Relaxed structures from a DFT study of these cases:
- N on O's site with added F near the interface of amorphous Al2O3 on amorphous InGaZnO4
- N on O's site near the interface of amorphous Al2O3 on amorphous InGaZnO4

They can include metastable forms and reference structures, such as a clean host or a free molecule. Learned potentials proposed many of the starting structures, and made any amorphous part.

A periodic cell (Al52FGa20In20NO157Zn20, charge -2), relaxed in r2SCAN:
271
Lattice="11 0 0 0 11 0 0 0 25.6374" pbc="T T T"
O 7.602 9.486 0.248
Ga 8.315 3.751 0.322
O 0.304 9.921 0.257
In 2.589 3.947 0.503
Zn 6.903 0.244 0.646
Zn 3.613 0.531 0.704
O 5.747 7.183 0.679
Ga 5.713 5.292 1.102
O 8.989 5.329 1.095
In 3.608 7.515 1.083
O 1.413 7.713 1.131
In 9.44 9.096 1.095
O 5.874 3.225 1.189
In 10.973 6.138 1.175
O 3.856 5.392 1.314
O 3.102 2.206 1.633
O 9.097 2.656 1.602
O 3.384 9.769 1.567
Zn 10.998 2.877 1.655
O 0.433 0.962 1.755
Zn 1.515 9.642 1.841
O 5.71 0.302 2.221
O 0.946 4.453 2.182
O 9.701 7.516 2.541
Ga 5.846 2.089 2.583
O 8.874 10.537 2.575
O 6.422 5.532 2.883
Zn 8.478 5.788 2.967
O 4.374 7.692 3.086
Ga 10.449 0.29 3.151
Ga 2.894 2.008 3.431
In 4.388 9.879 3.439
Zn 8.898 2.819 3.526
O 0.475 9.699 3.501
O 1.139 6.686 3.688
O 7.216 1.982 3.8
O 4.643 2.656 3.9
Zn 5.034 4.675 4.026
Ga 1.367 4.832 3.975
Ga 10.819 7.94 3.962
O 2.974 0.32 4.091
O 9.349 4.521 4.243
Zn 2.963 7.082 4.284
In 6.113 7.33 4.289
In 7.579 10.927 4.318
O 1.664 2.957 4.358
O 6.181 9.403 4.362
O 10.118 1.462 4.503
O 3.23 5.142 4.572
O 7.992 6.883 5.011
Zn 1.704 10.15 5.009
O 3.065 8.807 5.113
O 6.204 4.16 5.549
Ga 5.681 2.373 5.562
Zn 0.112 2.833 5.657
O 10.72 8.068 5.75
O 8.902 10.133 5.732
O 0.832 4.839 5.861
O 6.596 0.876 5.998
In 8.312 4.96 5.971
O 5.085 6.762 6.065
In 2.766 3.993 6.385
O 4.096 2.29 6.582
Zn 0.321 6.468 6.725
In 8.752 8.217 6.661
O 0.974 10.681 6.718
In 3.964 8.251 6.933
In 9.923 0.468 6.958
Zn 2.754 0.862 7.087
O 9.691 2.596 7.064
O 1.466 2.486 7.185
O 4.184 10.347 7.303
Zn 5.648 5.341 7.365
O 9.452 6.236 7.372
O 1.822 7.57 7.557
O 6.996 8.725 7.728
In 6.394 10.775 7.72
O 7.441 4.442 7.798
Ga 0.881 9.17 7.816
O 3.97 4.47 8.035
O 8.372 0.366 8.396
O 10.152 8.911 8.42
In 8.048 2.57 8.531
O 6.007 1.907 8.63
Ga 4.317 2.685 8.63
In 0.25 3.067 8.833
Zn 8.562 5.521 9.028
O 4.2 8.279 9.033
O 3.304 1.089 9.079
O 10.883 0.975 9.165
O 5.881 6.071 9.22
Ga 3.875 10.159 9.223
O 1.941 9.685 9.312
Zn 2.221 7.552 9.556
In 6.3 8.106 9.634
O 9.464 3.861 9.659
O 5.702 10.339 9.775
Zn 1.581 0.499 9.941
Ga 9.94 7.955 10.031
O 1.644 3.904 10.069
O 8.28 7.098 10.166
Ga 4.606 5.27 10.274
O 0.409 6.928 10.317
In 9.372 0.211 10.405
O 4.411 3.401 10.441
Zn 6.071 1.26 10.49
O 7.98 1.762 10.562
O 3.169 6.422 10.729
O 9.747 9.362 11.24
O 1.934 1.421 11.522
Ga 2.828 3.025 11.451
In 0.991 5.342 11.588
In 9.061 3.012 11.782
O 3.424 9.365 11.801
O 5.388 5.892 11.926
Zn 7.428 6.373 11.953
Ga 4.223 7.472 11.951
O 5.93 8.403 11.968
O 5.674 0.999 12.25
O 10.918 3.599 12.323
O 10.046 0.958 12.377
Zn 5.071 10.253 12.427
O 8.169 4.73 12.475
O 2.602 4.462 12.576
Ga 0.817 1.212 12.928
F 3.773 2.332 13.116
Ga 9.786 8.967 13.063
O 8.316 7.794 13.207
Zn 4.278 4.776 13.345
Ga 2.295 9.093 13.288
O 0.514 8.288 13.42
O 3.259 7.385 13.49
Ga 5.707 2.192 13.639
O 7.788 2.261 13.642
O 0.287 5.655 13.63
Ga 6.7 8.383 13.843
O 1.496 10.739 13.815
Al 0 3.985 14.115
Al 7.729 4.116 14.084
O 6.249 10.107 14.134
N 5.828 3.989 14.163
O 0.692 2.316 14.368
O 9.504 10.068 14.516
Al 0.529 6.991 14.666
In 9.24 1.209 14.763
O 9.382 3.717 14.912
O 7.542 5.613 15.133
O 3.042 9.232 15.119
O 5.696 7.528 15.217
Al 3.61 7.492 15.318
O 5.332 1.452 15.387
O 4.018 5.705 15.384
Al 5.755 5.362 15.473
Al 1.86 10.459 15.56
O 1.898 6.78 15.708
O 10.133 7.327 15.682
Al 6.192 10.943 15.672
O 3.019 3.37 15.836
O 0.66 4.252 15.968
Al 9.753 9.079 15.992
Al 1.363 2.5 16.075
Al 2.426 5.048 16.058
O 7.836 0.386 16.227
Al 8.563 6.582 16.215
O 2.186 0.972 16.306
O 8.1 8.388 16.319
Al 4.598 2.781 16.38
O 0.403 9.733 16.371
O 10.498 1.896 16.604
Al 9.765 3.592 16.727
O 5.511 9.76 16.801
O 5.675 4.161 16.888
Al 6.428 8.169 16.919
O 8.033 2.908 17.296
O 9.012 5.193 17.274
O 3.951 7.688 17.305
O 6.857 6.425 17.438
Al 7.246 4.48 17.635
Al 7.884 1.231 17.783
O 2.459 5.23 17.84
Al 4.168 9.341 17.848
O 2.711 10.195 17.775
O 4.278 1.939 17.909
Al 2.626 1.071 18.133
O 1.541 2.599 18.066
Al 0.959 9.618 18.073
Al 2.716 6.888 18.321
O 10.348 3.557 18.543
O 6.477 0.575 18.648
Al 10.87 1.812 18.614
O 1.364 7.976 18.554
O 10.194 9.135 18.627
Al 1.16 4.31 18.695
O 6.71 8.535 18.726
O 9.282 0.874 18.805
O 0.83 0.229 18.856
O 0.155 5.775 19.018
Al 9.466 5.081 19.239
Al 7.241 6.862 19.193
Al 10.712 7.485 19.317
O 7.494 4.775 19.385
O 8.972 6.884 19.403
Al 5.106 1.56 19.456
O 4.544 9.384 19.651
Al 9.479 10.357 19.678
Al 6.376 10.017 19.768
O 3.324 0.942 19.904
O 3.462 6.758 19.933
O 1.936 4.233 20.365
O 5.963 6.431 20.372
O 0.453 1.951 20.464
O 5.984 2.838 20.457
O 7.982 10.185 20.513
Al 0.965 0.237 20.731
Al 4.844 7.801 20.732
Al 6.186 4.662 20.782
O 5.566 0.393 20.88
O 2.066 9.793 20.881
Al 3.752 10.523 20.934
O 9.776 4.726 20.976
Al 2.969 5.5 21.061
O 0.112 7.536 21.052
O 10.425 10.432 21.126
Al 1.328 3.007 21.495
O 6.186 8.805 21.5
O 4.4 4.615 21.655
Al 6.599 1.69 21.808
Al 0.062 5.811 21.812
Al 1.677 8.2 21.794
O 3.614 8.228 22.021
Al 7.597 9.628 22.137
O 1.83 6.292 22.153
O 8.273 2.352 22.255
O 7.204 4.875 22.319
Al 8.88 4.199 22.404
O 2.723 2.469 22.526
O 1.013 0.503 22.562
O 0.467 3.988 22.652
O 3.875 10.933 22.757
Al 4.165 3.403 22.924
Al 10.619 10.267 22.896
O 7.001 0.119 23.009
O 9.064 9.093 23.007
O 5.635 2.439 23.126
O 9.815 5.958 23.118
Al 2.492 0.867 23.329
O 0.782 8.887 23.302
Al 4.166 7.913 23.642
Al 6.6 5.767 23.73
O 5.045 6.445 23.655
Al 5.362 10.825 23.721
Al 9.299 7.481 23.78
Al 8.71 1.723 23.874
O 10.008 0.539 24.211
O 9.329 3.544 24.21
O 7.602 7.173 24.212
Al 0.116 3.942 24.338
O 5.379 9.131 24.274
O 4.083 3.504 24.694
O 2.846 8.048 24.769
O 2.183 0.541 24.993
Al 5.732 2.663 25.021
Al 1.064 8.403 25.029
O 6.716 4.606 25.108
O 5.2 0.832 25.18
O 7.512 1.955 25.181
O 1.014 5.154 25.224
O 10.28 7.682 25.25
Al 6.584 8.227 25.221
O 0.602 2.581 25.353
Al 0.474 0.75 25.523

A periodic cell (Al52FGa20In20NO157Zn20), relaxed in r2SCAN:
271
Lattice="11 0 0 0 11 0 0 0 25.6374" pbc="T T T"
O 7.569 9.479 0.219
O 0.283 9.911 0.226
Ga 8.303 3.744 0.302
In 2.568 3.94 0.486
Zn 6.949 0.255 0.68
Zn 3.559 0.54 0.682
O 5.707 7.187 0.679
In 9.408 9.09 1.041
Ga 5.686 5.293 1.068
O 8.96 5.319 1.101
In 3.569 7.503 1.087
O 1.381 7.715 1.146
O 5.825 3.221 1.168
In 10.939 6.137 1.181
O 3.832 5.375 1.319
O 3.07 2.201 1.647
O 9.08 2.653 1.603
Zn 10.983 2.885 1.629
O 3.333 9.816 1.6
O 0.401 0.96 1.733
Zn 1.455 9.647 1.839
O 0.914 4.462 2.191
O 5.812 0.288 2.349
O 8.774 10.608 2.443
O 9.619 7.546 2.533
Ga 5.774 2.12 2.572
O 6.369 5.541 2.863
Zn 8.424 5.812 2.951
Ga 10.346 0.305 3.075
O 4.258 7.689 3.094
Ga 2.809 2.023 3.44
Zn 8.837 2.878 3.497
O 0.375 9.729 3.493
In 4.237 9.873 3.499
O 1.016 6.706 3.719
O 7.138 2.103 3.821
O 4.565 2.677 3.893
Zn 4.935 4.694 3.947
Ga 1.296 4.861 3.986
Ga 10.709 7.984 3.968
In 7.341 10.923 4.103
O 2.878 0.361 4.167
O 9.337 4.549 4.255
Zn 2.841 7.107 4.283
In 6.001 7.314 4.269
O 1.599 2.994 4.381
O 10.08 1.466 4.479
O 5.999 9.38 4.452
O 3.162 5.173 4.576
O 7.891 6.874 4.985
Zn 1.564 10.2 5.042
O 2.909 8.834 5.12
Ga 5.678 2.432 5.501
O 6.119 4.246 5.518
O 8.721 10.057 5.451
Zn 0.104 2.939 5.685
O 10.601 8.118 5.769
O 6.539 0.891 5.924
O 0.81 4.904 5.916
In 8.254 4.97 5.956
O 4.987 6.831 6.079
In 2.749 4.056 6.41
In 9.715 0.543 6.458
O 4.117 2.355 6.615
In 8.613 8.223 6.556
Zn 0.234 6.534 6.742
O 0.764 10.752 6.727
In 3.824 8.294 6.927
O 9.698 2.621 7.041
Zn 2.7 0.938 7.119
O 1.465 2.527 7.213
Zn 5.61 5.378 7.286
O 4.081 10.4 7.3
O 9.349 6.29 7.392
O 1.677 7.7 7.601
In 6.307 10.798 7.633
O 7.389 4.378 7.762
O 6.999 8.792 7.755
Ga 0.752 9.31 7.901
O 8.393 0.4 8.12
O 3.957 4.533 8.067
In 8.041 2.521 8.525
Ga 4.383 2.698 8.571
O 10.055 9.041 8.64
O 6.04 1.848 8.662
In 0.162 3.031 8.823
Zn 8.462 5.472 9.01
O 4.138 8.322 9.029
O 3.297 1.149 9.132
O 5.886 6.127 9.132
Ga 3.833 10.212 9.222
O 1.893 9.771 9.357
O 10.919 1.097 9.574
Zn 2.164 7.646 9.566
In 6.259 8.131 9.616
O 9.328 3.76 9.694
O 5.685 10.335 9.743
In 9.346 10.854 9.94
O 1.576 3.895 10.046
Ga 4.569 5.322 10.14
Ga 9.9 7.87 10.143
Zn 1.625 0.529 10.165
O 8.25 7.005 10.233
O 4.486 3.443 10.351
O 0.414 6.925 10.362
Zn 6.098 1.167 10.528
O 8.057 1.396 10.611
O 3.116 6.443 10.698
Ga 2.852 3.061 11.183
O 9.695 9.326 11.319
In 1.179 5.396 11.596
O 2.196 1.448 11.72
In 9.123 2.669 11.824
O 5.374 5.997 11.793
O 3.424 9.393 11.799
Zn 7.37 6.289 11.934
Ga 4.203 7.526 11.91
O 5.937 8.47 11.981
O 5.371 1.103 12.244
O 10.61 3.955 12.263
O 2.802 4.336 12.463
O 7.593 4.374 12.49
Zn 5.097 10.262 12.462
O 10.256 1.076 12.812
Ga 1.064 1.299 13.141
Ga 9.823 8.857 13.11
O 8.347 7.62 13.204
N 6.277 3.971 13.327
Zn 4.456 4.827 13.291
Ga 2.344 9.141 13.319
O 0.601 8.274 13.403
O 3.294 7.39 13.479
Ga 6.024 2.076 13.632
O 0.731 5.625 13.719
Ga 6.769 8.377 13.784
O 7.994 2.175 13.884
Al 0.044 4.065 13.972
O 1.601 10.765 13.95
O 6.421 10.127 14.094
F 4.334 2.905 14.21
O 1.049 2.679 14.333
Al 7.903 4.02 14.283
O 9.518 9.842 14.602
Al 0.727 7.027 14.686
In 9.447 0.951 14.84
O 9.556 3.997 14.926
O 7.527 5.596 15.081
O 3.193 9.25 15.095
O 5.767 7.585 15.221
O 4.166 5.677 15.276
Al 3.713 7.515 15.292
O 5.667 1.422 15.416
O 10.285 7.258 15.657
Al 2.036 10.447 15.694
Al 6.392 10.873 15.692
Al 5.854 5.726 15.811
O 2.051 6.826 15.783
Al 1.414 2.58 16.139
O 3.015 3.453 16.082
Al 8.745 6.471 16.061
Al 4.609 2.703 16.208
Al 2.523 5.108 16.157
Al 9.845 8.986 16.16
O 8.035 0.17 16.319
O 2.288 1.051 16.274
O 10.58 1.905 16.411
O 0.69 4.308 16.424
O 8.205 8.181 16.379
O 0.509 9.707 16.368
O 5.836 4.048 16.548
Al 9.888 3.596 16.738
O 5.611 9.744 16.792
Al 6.529 8.179 16.963
O 8.115 2.805 17.205
O 8.933 5.15 17.248
O 4.018 7.705 17.297
O 6.586 6.35 17.406
Al 7.271 4.313 17.59
O 2.764 10.201 17.653
Al 7.975 1.157 17.788
O 4.383 1.926 17.829
Al 4.243 9.359 17.828
O 2.602 5.296 17.922
Al 2.719 1.116 18.11
O 1.545 2.542 18.143
Al 1.012 9.614 18.078
Al 2.782 6.954 18.358
Al 1.153 4.354 18.506
O 10.163 9.092 18.477
O 6.55 0.534 18.637
O 10.305 3.486 18.564
O 1.391 7.991 18.581
O 6.767 8.483 18.732
O 9.371 0.843 18.809
Al 10.937 1.804 18.778
O 0.099 5.769 18.849
O 0.871 0.179 18.892
Al 9.46 5.048 19.223
Al 7.201 6.764 19.166
O 7.44 4.73 19.318
Al 10.697 7.442 19.264
Al 5.174 1.53 19.406
O 8.937 6.835 19.37
O 4.581 9.374 19.622
Al 9.512 10.294 19.647
O 3.41 0.922 19.834
Al 6.417 9.972 19.784
O 3.475 6.8 19.975
O 1.848 4.283 20.309
O 5.997 2.81 20.44
O 5.957 6.398 20.385
O 0.461 1.888 20.539
O 8.026 10.163 20.511
Al 0.985 0.168 20.763
Al 6.149 4.626 20.785
Al 4.86 7.787 20.763
O 5.606 0.366 20.861
O 2.127 9.779 20.87
Al 3.807 10.527 20.924
O 9.777 4.713 20.951
Al 2.947 5.487 21.026
O 0.136 7.48 20.988
O 10.467 10.312 21.092
Al 1.323 3.047 21.461
O 6.211 8.799 21.475
O 4.369 4.574 21.62
Al 6.598 1.671 21.805
Al 0.075 5.788 21.811
Al 1.7 8.17 21.774
O 3.634 8.238 22.039
Al 7.609 9.624 22.14
O 8.268 2.341 22.243
O 1.845 6.284 22.159
O 7.19 4.851 22.303
Al 8.874 4.192 22.387
O 2.694 2.448 22.484
O 1.007 0.412 22.58
O 0.465 3.998 22.644
O 3.897 10.958 22.75
Al 4.139 3.373 22.904
Al 10.614 10.208 22.889
O 7.005 0.11 23.018
O 9.063 9.071 23.01
O 5.616 2.413 23.119
O 9.801 5.941 23.096
Al 2.482 0.85 23.309
O 0.769 8.819 23.281
O 5.029 6.422 23.647
Al 6.587 5.75 23.713
Al 4.15 7.892 23.657
Al 5.364 10.821 23.746
Al 9.283 7.453 23.773
Al 8.693 1.706 23.861
O 9.991 0.524 24.194
O 9.316 3.539 24.199
O 7.585 7.154 24.206
Al 0.1 3.947 24.328
O 5.36 9.118 24.264
O 4.052 3.472 24.675
O 2.832 8.037 24.786
O 2.163 0.547 24.976
Al 5.711 2.646 25.012
Al 1.046 8.377 25.019
O 6.696 4.598 25.1
O 5.203 0.811 25.229
O 7.502 1.957 25.18
O 0.989 5.156 25.229
O 10.263 7.657 25.244
Al 6.558 8.212 25.209
O 0.588 2.582 25.34
Al 0.446 0.745 25.489

A periodic cell (Al52FGa20In20NO157Zn20, charge +3, net moment 1 μB), relaxed in r2SCAN:
271
Lattice="11 0 0 0 11 0 0 0 25.6374" pbc="T T T"
O 7.568 9.487 0.246
Ga 8.29 3.764 0.333
O 0.272 9.925 0.273
In 2.578 3.949 0.517
O 5.675 7.184 0.643
Zn 6.977 0.266 0.719
Zn 3.569 0.513 0.705
Ga 5.696 5.307 1.081
O 8.973 5.334 1.116
In 3.572 7.51 1.107
In 9.401 9.092 1.071
O 5.868 3.241 1.191
In 10.945 6.152 1.179
O 1.391 7.718 1.168
O 3.844 5.372 1.382
O 9.087 2.661 1.611
Zn 10.98 2.916 1.647
O 3.12 2.191 1.662
O 3.316 9.823 1.666
O 0.432 0.997 1.768
Zn 1.442 9.632 1.87
O 0.935 4.487 2.183
O 5.789 0.275 2.374
O 8.75 10.648 2.428
Ga 5.725 2.109 2.559
O 9.605 7.568 2.575
O 6.401 5.581 2.869
Zn 8.45 5.832 2.961
Ga 10.326 0.337 3.052
O 4.298 7.7 3.112
Ga 2.809 2.019 3.441
Zn 8.779 2.907 3.483
O 0.337 9.753 3.499
In 4.243 9.886 3.547
O 0.984 6.738 3.746
O 7.103 2.101 3.81
O 4.555 2.716 3.896
Zn 4.939 4.721 3.892
Ga 1.302 4.9 3.966
Ga 10.675 8.017 4.021
In 7.335 10.914 4.096
Zn 2.822 7.139 4.217
O 2.919 0.413 4.297
O 9.374 4.54 4.257
In 6.048 7.332 4.288
O 1.622 3.031 4.366
O 10.061 1.496 4.457
O 5.994 9.391 4.519
O 3.183 5.219 4.572
O 7.939 6.905 5.026
Zn 1.545 10.2 5
O 2.892 8.832 5.117
Ga 5.727 2.438 5.434
O 8.723 10.033 5.438
O 6.192 4.24 5.476
Zn 0.045 2.991 5.579
O 10.669 8.192 5.844
O 6.57 0.914 5.92
O 0.815 4.909 5.898
In 8.32 4.996 5.967
O 5.082 6.824 6.134
In 2.739 4.03 6.315
In 9.715 0.563 6.388
O 4.151 2.408 6.6
In 8.636 8.244 6.627
Zn 0.3 6.536 6.742
O 0.771 10.786 6.693
Zn 2.71 0.921 6.923
In 3.807 8.229 6.901
O 9.663 2.679 6.979
O 1.464 2.515 7.116
Zn 5.649 5.276 7.138
O 4.141 10.372 7.197
O 9.424 6.283 7.355
O 1.734 7.654 7.621
In 6.317 10.786 7.589
Ga 0.74 9.237 7.737
O 7.348 4.521 7.821
O 6.979 8.812 7.819
O 8.396 0.441 8.039
O 3.979 4.608 8.013
In 8.021 2.574 8.442
Ga 4.349 2.608 8.53
O 6.036 1.844 8.638
O 10.08 9.085 8.585
In 0.21 3.096 8.681
O 3.222 1.127 8.999
Zn 8.57 5.57 9.011
O 4.162 8.271 9.001
Ga 3.785 10.211 9.043
O 1.885 9.798 9.217
O 9.399 3.83 9.559
O 10.81 1.306 9.74
Zn 2.179 7.8 9.721
In 6.268 8.088 9.68
Ga 4.138 5.215 9.8
O 5.83 5.981 9.804
O 5.523 10.364 9.845
In 9.338 10.85 9.825
Zn 1.532 0.527 10.009
O 1.625 3.955 9.954
O 8.248 7.203 9.998
Ga 9.925 7.932 10.146
O 4.356 3.397 10.302
O 0.453 6.98 10.345
Zn 6.124 1.237 10.528
O 8.042 1.39 10.511
O 3.089 6.373 10.771
Ga 2.735 2.978 11.168
O 9.846 9.439 11.28
Zn 6.622 5.258 11.435
In 9.376 2.672 11.455
O 2.094 1.339 11.646
In 1.068 5.383 11.585
O 3.096 9.099 11.731
Zn 4.647 10.225 11.8
Ga 4.176 7.341 12.047
O 5.706 8.512 12
O 5.116 1.049 12.145
O 7.77 3.983 12.158
O 9.444 6.157 12.161
O 10.857 3.766 12.258
O 2.616 4.152 12.532
O 5.257 5.877 12.586
O 10.076 1.099 12.825
Ga 0.926 1.178 13.059
Ga 9.803 9.132 13.113
N 9.087 6.245 13.269
O 8.271 8.123 13.31
Ga 2.185 9.01 13.359
O 0.436 8.244 13.548
Zn 3.791 5.109 13.563
O 3.141 7.258 13.579
Ga 5.986 1.158 13.697
Ga 6.578 8.541 13.713
O 0.691 5.573 13.765
Al 7.931 3.774 13.871
O 1.553 10.701 13.927
O 7.53 2.067 13.982
Al 0.133 3.94 14.032
O 6.288 10.344 14.241
O 1.023 2.455 14.338
O 9.465 3.632 14.74
F 6.925 4.99 14.663
O 9.616 10.076 14.659
Al 0.531 6.947 14.787
In 9.306 1.119 14.871
O 3.113 9.2 15.116
O 5.865 7.585 15.232
O 5.291 1.448 15.446
O 4.08 5.707 15.423
Al 3.527 7.495 15.409
Al 1.995 10.442 15.685
O 3.059 3.426 15.84
Al 5.779 5.763 15.848
O 1.913 6.761 15.853
Al 6.205 10.979 15.938
O 10.274 7.322 15.961
Al 1.418 2.482 16.103
O 0.629 4.223 16.104
Al 9.893 9.111 16.098
Al 2.366 5.036 16.168
O 7.881 0.291 16.335
O 2.319 1.001 16.348
O 10.572 1.854 16.515
Al 4.561 2.756 16.463
O 0.527 9.738 16.462
O 8.28 8.463 16.594
Al 9.865 3.546 16.655
O 5.748 4.123 16.727
O 8.869 5.037 16.947
Al 6.566 8.261 16.922
O 5.506 9.707 16.859
Al 8.908 6.794 16.968
O 6.811 6.403 17.249
O 8.096 2.741 17.273
O 3.986 7.61 17.325
Al 7.307 4.247 17.569
O 2.783 10.155 17.751
Al 7.935 1.119 17.882
O 2.527 5.171 17.924
Al 4.205 9.249 17.939
O 4.31 1.969 17.997
O 1.551 2.58 18.096
Al 2.659 1.046 18.209
Al 1.056 9.593 18.163
Al 2.788 6.826 18.399
O 10.305 3.501 18.517
O 1.457 7.929 18.607
O 6.47 0.486 18.652
Al 10.906 1.776 18.681
Al 1.181 4.27 18.726
O 10.293 9.091 18.686
O 9.359 0.795 18.84
O 8.961 6.814 18.849
O 6.667 8.407 18.751
O 0.922 0.228 18.881
O 0.116 5.718 18.911
Al 7.147 6.708 19.134
O 7.518 4.774 19.266
Al 9.477 4.963 19.251
Al 10.824 7.436 19.285
Al 5.132 1.492 19.528
O 4.549 9.313 19.708
Al 9.509 10.279 19.732
Al 6.373 9.916 19.849
O 3.369 0.871 19.944
O 3.499 6.701 20.009
O 1.871 4.243 20.417
O 5.967 6.336 20.382
O 0.444 1.94 20.483
O 6.036 2.796 20.472
O 8.002 10.084 20.521
Al 0.969 0.221 20.776
Al 4.862 7.732 20.824
O 5.614 0.336 20.915
Al 6.123 4.588 20.872
O 2.033 9.754 20.871
O 9.706 4.804 20.976
O 0.06 7.462 21.027
Al 3.74 10.433 21.007
Al 2.95 5.466 21.134
O 10.435 10.413 21.166
Al 1.288 2.991 21.547
O 6.219 8.739 21.511
O 4.379 4.543 21.674
Al 1.646 8.19 21.822
Al 6.627 1.646 21.86
Al 0.044 5.796 21.878
O 3.603 8.285 22.038
O 1.812 6.305 22.192
Al 7.602 9.602 22.185
O 8.286 2.351 22.287
O 7.186 4.851 22.34
Al 8.875 4.205 22.454
O 1.016 0.495 22.58
O 2.678 2.478 22.571
O 0.375 3.99 22.651
O 3.877 10.948 22.791
Al 10.61 10.263 22.94
O 7.011 0.101 23.039
Al 4.149 3.357 22.968
O 9.07 9.081 23.043
O 5.615 2.384 23.152
O 9.777 5.945 23.151
O 0.766 8.868 23.312
Al 2.484 0.863 23.36
O 5.019 6.46 23.548
Al 6.569 5.778 23.733
Al 4.143 7.933 23.667
Al 9.27 7.47 23.818
Al 5.364 10.848 23.776
Al 8.717 1.73 23.912
O 10.013 0.546 24.236
O 7.568 7.179 24.223
O 9.316 3.549 24.252
O 5.358 9.14 24.276
Al 0.1 3.953 24.368
O 4.08 3.49 24.725
O 2.83 8.056 24.803
O 2.159 0.522 25.012
Al 1.048 8.404 25.05
Al 5.725 2.645 25.05
O 6.693 4.625 25.114
O 7.505 1.959 25.207
O 1.009 5.17 25.227
Al 6.551 8.24 25.228
O 5.208 0.818 25.267
O 10.271 7.671 25.271
O 0.617 2.594 25.365
Al 0.459 0.758 25.539
